Relaxed surfaces of NaKGa2Sb6Bi2 (Pmn21)

Miller indices refer to the conventional cell with roughly a = 4.2 Å, b = 10.3 Å, c = 17.5 Å. A slab's termination, or an adsorbate's site, needn't be the most stable one. Unless it was free, the lattice is the bulk crystal's, which may come from another functional.

A (001) slab (4 Bi, 4 Ga, 2 K, 2 Na and 12 Sb atoms), relaxed in r2SCAN+rVV10 with the first 12 atoms held:
24
Lattice="4.2429 0 0 0 10.3223 0 0 0 32.418" pbc="T T F"
Ga 2.121 5.711 12.59
Sb 0 4.235 13.255
K 0 0.652 13.696
Sb 2.121 8.037 13.919
Sb 0 7.383 15.742
Na 2.121 4.231 15.912
Sb 2.121 0.942 16.506
Ga 0 9.737 17.062
Sb 0 4.021 18.687
Bi 2.121 2.043 19.207
Bi 2.121 7.151 19.252
Sb 0 9.144 19.646
Sb 0 9.197 7.62
Ga 2.121 0.059 8.603
Sb 2.121 6.198 9.935
Bi 0 8.164 10.435
Bi 0 3.23 10.507
Sb 2.121 1.244 10.935
Ga 0 4.606 21.297
Sb 2.121 6.105 22.001
K 2.121 9.726 22.47
Sb 0 2.242 22.588
Na 0 4.961 24.332
Sb 2.121 2.487 24.52

A (110) slab (12 Bi, 12 Ga, 6 K, 6 Na and 36 Sb atoms), relaxed in r2SCAN+rVV10 with the first 28 atoms held:
72
Lattice="11.1603 0 0 0 17.4511 0 0 0 27.1083" pbc="T T F"
Bi 4.195 4.424 11.367
Sb 10.048 7.816 11.48
Sb 5.014 16.542 11.704
Bi 10.867 13.149 11.816
Sb 0.493 3.859 12.14
Sb 0.691 15.878 12.221
K 6.524 7.593 12.325
Ga 1.039 6.487 12.364
Ga 7.669 10.959 12.796
Sb 7.998 1.677 12.931
Na 2.407 9.81 12.927
Sb 8.217 13.543 13.021
Bi 9.017 4.379 13.35
Sb 3.603 0.913 13.418
Sb 9.846 9.639 13.69
Bi 4.431 13.104 13.759
Sb 5.231 4.818 14.087
Na 11.041 1.084 14.182
Sb 5.45 10.403 14.177
Ga 5.78 2.234 14.313
Ga 1.249 15.212 14.744
K 6.924 16.319 14.783
Sb 1.597 7.152 14.887
Sb 1.796 12.584 14.969
Bi 2.581 4.424 15.292
Sb 8.434 7.816 15.404
Sb 3.401 16.542 15.629
Bi 9.254 13.149 15.741
Sb 1.631 3.966 7.561
Sb 5.519 15.559 7.979
Bi 1.86 12.967 8.11
Sb 2.697 15.788 8.161
K 8.58 7.406 8.365
Sb 9.559 1.694 8.657
Ga 2.325 5.859 8.949
Sb 10.267 13.601 8.908
Sb 5.259 0.676 9.42
Bi 10.47 4.289 9.414
Ga 9.643 11.103 9.392
Na 3.929 9.923 9.455
Sb 0.37 9.373 9.653
Na 1.525 1.308 9.786
Sb 7.139 10.646 10.077
Ga 7.504 2.101 10.259
Bi 6.002 13.451 10.294
Sb 7.055 4.731 10.507
K 8.631 16.35 10.66
Sb 3.228 12.629 10.797
Ga 2.839 15.313 10.821
Sb 3.236 7.188 10.933
Sb 10.212 15.913 16.175
Sb 10.221 3.903 16.312
Ga 10.609 6.587 16.287
K 4.817 7.625 16.449
Sb 6.394 13.456 16.601
Bi 7.447 4.726 16.815
Ga 5.944 10.827 16.85
Sb 6.31 1.92 17.031
Na 0.764 10.033 17.322
Sb 1.918 0.648 17.456
Na 9.52 1.197 17.653
Ga 3.806 2.377 17.717
Sb 8.189 9.401 17.688
Bi 2.978 13.015 17.694
Sb 3.182 4.875 18.2
Ga 11.124 14.585 18.16
Sb 3.89 10.42 18.452
K 4.868 16.131 18.743
Sb 10.752 7.063 18.947
Bi 0.428 4.241 18.999
Sb 7.929 6.833 19.13
Sb 0.657 12.692 19.547

A (001) slab (8 Bi, 8 Ga, 4 K, 4 Na and 24 Sb atoms), relaxed in r2SCAN+rVV10 with the first 24 atoms held:
48
Lattice="8.4859 0 0 0 10.3223 0 0 0 33.0111" pbc="T T F"
Sb 0 4.021 12.771
Sb 4.243 4.021 12.771
Bi 2.121 2.043 13.291
Bi 6.364 2.043 13.291
Bi 2.121 7.151 13.336
Bi 6.364 7.151 13.336
Sb 0 9.144 13.73
Sb 4.243 9.144 13.73
Ga 0 4.611 15.399
Ga 4.243 4.611 15.399
Sb 2.121 6.087 16.065
Sb 6.364 6.087 16.065
K 2.121 9.67 16.506
K 6.364 9.67 16.506
Sb 0 2.285 16.729
Sb 4.243 2.285 16.729
Sb 2.121 2.939 18.551
Sb 6.364 2.939 18.551
Na 0 6.091 18.722
Na 4.243 6.091 18.722
Sb 0 9.381 19.315
Sb 4.243 9.381 19.315
Ga 2.121 0.585 19.871
Ga 6.364 0.585 19.871
K 0 9.916 7.801
Sb 2.095 6.934 8.272
Sb 6.391 6.934 8.272
Sb 4.243 7.326 10.074
Na 2.138 4.375 10.225
Na 6.348 4.375 10.225
Sb 0 7.251 10.172
Sb 2.124 0.984 10.541
Sb 6.362 0.984 10.541
Ga 4.243 9.814 11.124
Ga 0 9.797 11.169
Sb 2.11 6.366 21.337
Sb 6.376 6.366 21.337
Bi 4.243 3.043 22.032
Bi 4.243 8.34 22.017
Bi 0 8.363 22.024
Bi 0 3.071 22.067
Sb 2.094 1.019 22.513
Sb 6.392 1.019 22.513
Ga 2.084 5.254 23.685
Ga 6.402 5.254 23.685
Sb 0 4.178 24.842
Sb 4.243 4.249 24.784
K 4.243 0.733 25.199

A (011) slab (8 Bi, 8 Ga, 4 K, 4 Na and 24 Sb atoms), relaxed in r2SCAN+rVV10 with the first 22 atoms held:
48
Lattice="4.2429 0 0 0 20.2754 0 0 0 32.1489" pbc="T T F"
Ga 0 2.02 12.207
Sb 2.121 18.731 12.372
Sb 2.121 14.474 12.845
Bi 2.121 5.088 13.343
Sb 2.121 2.198 13.816
K 0 11.817 13.805
Bi 0 15.827 14.36
Ga 0 8.29 14.454
Na 0 20.188 15.172
Sb 0 5.764 15.259
Sb 2.121 9.546 15.484
Sb 0 14.021 16.664
Sb 2.121 17.907 16.766
K 2.121 3.643 17.125
Ga 2.121 15.345 17.596
Bi 2.121 7.782 17.808
Na 2.121 11.731 18.014
Sb 0 1.077 18.306
Bi 0 18.467 18.733
Sb 0 9.236 19.245
Sb 0 4.946 19.766
Ga 2.121 1.376 19.903
Sb 2.121 12.47 7.728
K 2.121 18.722 8.421
Sb 0 8.397 8.625
Na 2.121 5.905 8.768
Ga 2.121 10.044 8.832
Bi 2.121 2.441 8.85
Sb 0 16.066 9.404
Bi 0 13.13 9.671
Sb 0 3.855 10.271
Sb 0 20.01 10.872
Ga 2.121 16.388 11.013
Sb 2.121 10.347 11.52
Sb 0 8.429 11.655
Sb 0 13.033 20.375
Sb 2.121 14.963 20.369
Ga 0 7.294 21.082
Sb 2.121 3.654 21.248
Sb 2.121 20.014 21.984
Bi 2.121 10.366 22.46
Sb 2.121 7.455 22.72
Ga 0 13.364 23.1
Na 0 4.999 23.245
Bi 0 1.249 23.315
Sb 2.121 14.989 23.314
K 0 17.768 23.626
Sb 0 11.049 24.381

A (013) slab (12 Bi, 12 Ga, 6 K, 6 Na and 36 Sb atoms), relaxed in r2SCAN+rVV10 with the first 30 atoms held:
72
Lattice="4.2429 0 0 0 35.5455 0 0 0 30.5895" pbc="T T F"
Sb 0 31.44 12.155
Ga 2.121 33.052 12.3
K 2.121 13.689 12.674
Na 0 9.483 12.848
Ga 0 25.372 13.105
Sb 2.121 26.975 13.37
Sb 2.121 3.37 13.688
Bi 2.121 22.043 13.744
Bi 0 5.299 14.324
Sb 0 16.138 14.31
Ga 0 18.818 14.294
Na 2.121 30.132 14.469
Sb 2.121 34.426 14.601
Sb 0 12.058 14.98
Sb 0 23.586 15.065
Sb 2.121 8.304 15.368
Sb 2.121 19.777 15.598
K 0 1.549 15.848
Sb 0 32.962 15.867
Ga 2.121 13.115 16.214
Sb 2.121 15.813 16.219
Bi 2.121 26.608 16.264
Bi 0 9.772 16.792
Sb 0 28.586 16.782
Sb 0 4.887 17.223
Ga 2.121 6.499 17.368
K 2.121 22.682 17.742
Na 0 18.476 17.915
Ga 0 34.364 18.173
Sb 2.121 0.422 18.438
Sb 2.121 18.231 8.232
Sb 2.121 29.916 8.3
Na 0 0.411 8.361
Bi 2.121 12.927 8.459
Ga 0 16.712 8.487
Sb 0 7.004 9.128
Sb 2.121 24.919 9.212
Bi 0 31.675 9.185
Ga 0 9.609 9.53
Sb 0 3.151 9.842
Sb 0 14.485 9.845
Na 2.121 21.559 9.899
Sb 2.121 34.916 10.405
Sb 2.121 10.839 10.515
K 0 27.929 10.48
Sb 0 23.961 10.838
Ga 2.121 4.131 11.114
Sb 2.121 6.864 11.076
Bi 2.121 17.644 11.155
Sb 0 19.645 11.747
Bi 0 0.922 11.768
Sb 2.121 12.224 18.735
Bi 2.121 30.998 18.803
Bi 0 14.213 19.343
Ga 0 27.832 19.395
Na 2.121 3.634 19.457
Sb 0 25.104 19.49
Sb 2.121 7.525 19.854
Sb 0 32.567 20.107
Sb 0 21.028 20.186
Sb 2.121 17.432 20.487
Sb 2.121 28.766 20.701
K 0 10.26 20.874
Sb 0 6.206 21.214
Ga 2.121 22.265 21.152
Bi 2.121 0.695 21.369
Sb 2.121 24.902 21.426
Sb 0 2.634 21.907
Ga 2.121 15.25 21.915
Bi 0 18.809 22.065
Sb 0 13.769 22.299
K 2.121 31.639 22.601
